Relaxed structures from a DFT study of one Mg atom on free-standing monolayer h-BN with a 21.8° tilt boundary of pentagons and heptagons, with N-N bonds

They can include metastable forms and reference structures, such as a clean host or a free molecule. Learned potentials proposed many of the starting structures, and made any amorphous part.

A slab (B48MgN48), relaxed in r2SCAN+rVV10:
97
Lattice="13.253 0 0 0 19.338 0 0 0 14" pbc="T T F"
N 11.853 0.769 5.931
B 12.748 1.81 5.859
N 12.321 3.203 5.929
B 3.791 1.067 6.134
N 3.307 2.382 6.146
N 9.935 2.359 6.064
B 10.88 3.448 6.058
B 1.887 2.56 6.224
B 0 4.24 6.245
N 2.909 19.293 6.186
N 5.164 0.685 6.276
B 10.505 1.046 6.254
N 0.937 1.413 6.283
B 8.528 2.51 6.316
B 4.296 3.405 6.34
N 1.412 3.915 6.301
B 6.213 1.654 6.368
N 5.704 3.046 6.372
N 8.041 3.868 6.431
N 10.411 4.778 6.37
B 1.507 19.319 6.408
N 7.63 1.344 6.464
B 6.633 4.137 6.526
B 3.785 18.226 6.504
N 5.162 18.613 6.485
N 3.806 4.741 6.559
B 2.373 4.967 6.57
B 8.984 4.956 6.563
N 12.781 5.559 6.571
B 11.364 5.835 6.659
B 8.265 0.022 6.766
N 6.157 5.483 6.783
B 4.755 5.797 6.842
B 6.205 17.684 6.794
N 1.885 6.266 6.935
N 3.275 16.986 6.882
N 0.895 18.04 6.948
N 7.62 18.016 6.894
N 9.693 0.07 6.964
N 8.506 6.249 6.967
B 0.463 6.569 6.981
N 5.687 16.309 7.008
B 1.841 16.855 6.997
B 7.089 6.531 7.086
N 10.904 7.134 7.1
B 13.235 15.168 7.14
N 8.029 15.487 7.107
B 4.27 15.964 7.071
N 12.292 16.226 7.058
B 8.519 16.853 7.057
N 4.286 7.12 7.193
N 10.402 14.582 7.187
B 6.619 15.214 7.158
N 1.39 15.496 7.179
B 10.877 15.931 7.16
N 9.931 17.002 7.222
B 2.857 7.247 7.343
B 9.481 7.245 7.319
B 11.362 13.509 7.311
N 12.773 13.808 7.272
B 2.353 14.419 7.339
B 8.97 14.393 7.253
N 3.789 14.63 7.307
N 13.228 7.872 7.418
B 11.814 8.246 7.409
B 4.742 13.546 7.438
N 6.145 13.855 7.366
B 12.711 17.582 7.359
N 6.602 7.855 7.483
B 5.193 8.241 7.482
N 10.899 12.159 7.525
B 0.456 12.761 7.537
N 8.494 13.063 7.5
B 10.488 18.296 7.468
N 4.277 12.189 7.637
B 7.076 12.776 7.558
N 1.875 13.081 7.563
Mg 12.824 0.598 7.711
N 4.637 9.625 7.742
N 11.262 9.619 7.688
B 5.186 11.035 7.721
B 11.814 11.021 7.654
N 13.224 11.397 7.746
B 9.473 12.028 7.715
N 6.596 11.409 7.775
B 2.85 12.045 7.791
N 2.366 8.432 7.909
N 9 8.426 7.907
B 0.968 8.783 7.871
B 7.601 8.778 7.892
B 9.827 9.603 7.941
B 3.197 9.608 7.973
B 0.968 10.428 8.032
B 7.596 10.43 8.032
N 2.365 10.773 8.141
N 8.996 10.769 8.11
N 11.795 18.4 8.062

A slab (B48MgN48), relaxed in r2SCAN+rVV10:
97
Lattice="13.253 0 0 0 19.338 0 0 0 14" pbc="T T F"
N 11.776 1.314 5.43
N 11.774 18.048 5.394
B 10.437 18.088 5.845
B 10.438 1.266 5.879
N 9.645 0.007 5.95
B 12.714 17.255 5.997
B 12.715 2.091 6.054
B 1.539 0.005 6.198
N 2.941 0.005 6.166
N 0.898 17.914 6.342
B 8.272 0.003 6.437
B 3.801 1.119 6.388
N 0.899 1.429 6.379
B 3.801 18.225 6.361
N 5.17 0.718 6.494
N 9.919 16.904 6.506
N 5.17 18.625 6.478
N 9.921 2.433 6.568
N 3.29 16.939 6.598
Mg 12.561 19.334 6.596
N 7.639 1.345 6.709
B 6.217 1.663 6.748
N 3.29 2.4 6.653
B 1.853 2.555 6.718
N 12.306 3.284 6.737
N 12.306 16.047 6.653
B 1.853 16.783 6.661
B 6.217 17.675 6.714
N 7.639 17.994 6.679
B 10.869 15.85 6.8
B 8.522 16.815 6.802
B 8.522 2.521 6.857
B 10.87 3.482 6.88
N 5.697 16.3 6.948
N 5.697 3.035 7.006
B 4.279 3.39 7.017
N 1.403 15.451 7.038
B 4.279 15.945 6.953
N 1.403 3.881 7.115
B -0.001 15.096 7.105
B -0.001 4.234 7.19
B 6.625 15.227 7.246
N 8.037 15.501 7.199
N 8.037 3.831 7.269
B 6.625 4.105 7.313
N 3.798 14.631 7.314
N 10.405 14.595 7.329
N 3.798 4.7 7.388
N 10.405 4.734 7.414
B 2.364 14.411 7.373
B 2.364 4.921 7.45
B 8.973 4.911 7.531
B 8.974 14.42 7.453
N 6.152 5.447 7.628
N 12.779 5.512 7.641
B 11.362 13.541 7.624
B 4.748 13.569 7.598
N 12.779 13.817 7.556
N 6.152 13.886 7.56
B 4.749 5.764 7.664
B 11.363 5.79 7.703
N 1.885 13.114 7.796
N 8.498 13.122 7.85
N 1.886 6.219 7.87
N 8.498 6.212 7.921
B 0.466 6.544 7.948
B 7.079 6.508 7.934
N 4.285 12.229 7.91
B 0.465 12.79 7.877
B 7.079 12.827 7.872
N 4.285 7.107 7.964
N 10.901 7.118 8.047
N 10.901 12.217 7.985
B 2.861 7.245 8.148
B 5.191 8.256 8.144
B 5.191 11.083 8.113
B 2.861 12.094 8.092
B 9.47 12.094 8.141
B 9.47 7.244 8.199
N 6.596 7.868 8.201
B 11.815 8.263 8.226
B 11.814 11.076 8.19
N 6.596 11.471 8.16
N 13.231 11.453 8.219
N 13.231 7.886 8.266
N 4.646 9.671 8.257
N 11.262 9.671 8.341
B 7.586 8.841 8.516
B 3.21 9.673 8.501
B 9.816 9.673 8.544
B 0.983 10.502 8.538
B 7.586 10.505 8.495
N 2.383 8.493 8.589
N 8.983 8.497 8.606
B 0.984 8.845 8.562
N 8.983 10.85 8.574
N 2.382 10.854 8.555

A slab (B48MgN48), relaxed in r2SCAN+rVV10:
97
Lattice="13.253 0 0 0 19.338 0 0 0 14" pbc="T T F"
N 2.95 0.003 5.205
N 9.574 0.003 5.177
B 10.437 1.108 5.33
B 3.813 18.231 5.311
B 10.437 18.231 5.283
N 11.812 18.623 5.333
N 5.185 0.713 5.401
N 11.812 0.715 5.362
B 3.813 1.106 5.362
N 5.185 18.623 5.369
B 1.555 -0.002 5.462
B 8.182 -0.002 5.456
N 3.32 16.939 5.518
N 9.947 16.938 5.501
N 0.985 1.356 5.644
N 7.614 1.356 5.644
B 6.203 1.677 5.648
B 12.829 1.678 5.632
N 3.32 2.388 5.621
N 9.947 2.39 5.598
B 6.203 17.652 5.584
B 12.829 17.652 5.57
N 0.985 17.973 5.591
N 7.613 17.974 5.593
B 1.895 16.812 5.67
B 8.522 16.812 5.665
B 1.894 2.514 5.764
B 8.522 2.514 5.756
B 4.295 15.928 5.791
B 10.921 15.928 5.78
N 5.708 16.274 5.762
N 12.334 16.274 5.751
N 5.708 3.049 5.868
N 12.334 3.049 5.855
B 4.296 3.395 5.906
B 10.922 3.395 5.892
N 1.425 15.476 5.944
N 8.052 15.477 5.944
B 0.013 15.2 6
B 6.64 15.2 6.004
N 1.425 3.845 6.062
N 8.052 3.844 6.062
B 0.013 4.121 6.116
B 6.64 4.121 6.121
N 3.814 14.611 6.111
N 10.441 14.613 6.107
N 3.814 4.708 6.237
N 10.441 4.707 6.232
B 2.378 14.409 6.181
B 9.005 14.41 6.18
B 2.378 4.91 6.305
B 9.005 4.91 6.304
N 6.171 13.859 6.295
N 12.797 13.859 6.292
N 6.171 5.461 6.415
N 12.797 5.461 6.411
B 4.765 13.548 6.359
B 11.392 13.549 6.356
B 4.766 5.773 6.474
B 11.392 5.772 6.471
N 1.899 13.102 6.535
N 8.526 13.103 6.536
B 0.478 12.806 6.585
B 7.105 12.806 6.587
N 1.899 6.219 6.654
N 8.526 6.219 6.654
B 0.478 6.518 6.691
B 7.105 6.518 6.693
N 4.301 12.212 6.669
N 10.928 12.213 6.667
N 4.301 7.114 6.761
N 10.928 7.113 6.76
B 2.873 12.083 6.833
B 9.5 12.083 6.833
B 2.874 7.247 6.926
B 9.5 7.246 6.925
B 5.211 8.259 6.926
B 11.838 8.259 6.924
B 5.211 11.072 6.872
B 11.837 11.072 6.87
N 6.621 11.457 6.898
N 13.247 11.457 6.896
N 6.621 7.874 6.969
N 13.247 7.874 6.967
N 4.662 9.668 7.032
N 11.288 9.668 7.03
B 0.99 10.501 7.235
B 7.617 10.501 7.236
N 2.389 8.496 7.342
N 9.016 8.496 7.342
B 0.991 8.841 7.272
B 7.617 8.841 7.272
B 3.221 9.671 7.258
B 9.848 9.671 7.257
N 2.389 10.847 7.288
N 9.016 10.847 7.287
Mg 11.102 19.303 8.823

A slab (B48MgN48), relaxed in r2SCAN+rVV10:
97
Lattice="13.253 0 0 0 19.338 0 0 0 14" pbc="T T F"
B 12.737 1.794 5.867
N 12.309 3.189 5.897
N 11.842 0.754 5.968
B 10.869 3.436 6.021
N 9.924 2.346 6.055
N 3.296 2.373 6.129
B 3.78 1.059 6.158
B 1.875 2.553 6.204
N 1.401 3.91 6.248
B 13.241 4.232 6.189
N 2.897 19.287 6.243
N 5.152 0.68 6.31
B 10.494 1.038 6.28
N 0.926 1.408 6.294
B 8.517 2.503 6.299
N 5.693 3.041 6.338
B 4.285 3.4 6.298
N 10.399 4.773 6.306
B 6.202 1.649 6.372
N 8.03 3.864 6.379
N 7.619 1.341 6.475
B 6.622 4.135 6.471
N 3.795 4.74 6.491
B 2.361 4.966 6.499
B 8.972 4.954 6.493
N 12.769 5.558 6.497
B 1.495 19.318 6.458
B 11.353 5.833 6.585
B 3.773 18.228 6.587
N 5.15 18.614 6.555
N 6.145 5.484 6.708
B 8.252 0.026 6.811
B 4.744 5.799 6.766
N 1.873 6.268 6.849
N 8.494 6.252 6.881
B 0.451 6.57 6.899
B 6.193 17.69 6.875
N 9.681 0.078 7.012
B 7.077 6.533 7.005
N 10.892 7.135 7.022
N 3.262 16.996 6.989
N 7.608 18.023 6.965
N 0.882 18.051 7.026
N 4.275 7.123 7.117
N 5.674 16.319 7.108
B 1.828 16.866 7.096
B 8.506 16.863 7.149
B 9.469 7.246 7.236
B 13.222 15.18 7.245
N 8.017 15.497 7.208
B 4.258 15.974 7.177
N 12.28 16.238 7.167
B 2.846 7.248 7.261
N 13.216 7.872 7.343
B 11.802 8.245 7.345
B 8.958 14.404 7.349
N 10.39 14.595 7.293
B 6.606 15.223 7.255
N 1.378 15.508 7.285
B 10.864 15.944 7.269
N 9.917 17.015 7.32
N 6.59 7.855 7.41
B 5.181 8.241 7.422
B 11.349 13.519 7.394
N 12.76 13.819 7.364
B 2.34 14.428 7.436
N 3.777 14.639 7.408
B 12.697 17.598 7.447
B 4.729 13.552 7.517
N 6.133 13.863 7.45
B 10.474 18.315 7.541
N 10.887 12.163 7.57
B 0.443 12.765 7.6
B 7.064 12.779 7.618
N 1.862 13.086 7.637
N 8.482 13.069 7.571
Mg 12.816 0.617 7.745
N 4.626 9.622 7.71
N 11.252 9.615 7.651
B 5.174 11.033 7.732
B 11.802 11.02 7.661
N 4.265 12.19 7.683
N 2.354 8.428 7.834
N 8.988 8.421 7.832
B 0.956 8.777 7.806
B 7.589 8.772 7.829
N 6.583 11.406 7.795
N 13.212 11.396 7.765
B 2.837 12.043 7.831
B 9.461 12.028 7.752
B 3.185 9.6 7.933
B 9.815 9.596 7.897
B 0.955 10.417 8.013
B 7.584 10.419 8.013
N 2.353 10.759 8.133
N 8.983 10.755 8.098
N 11.781 18.43 8.133
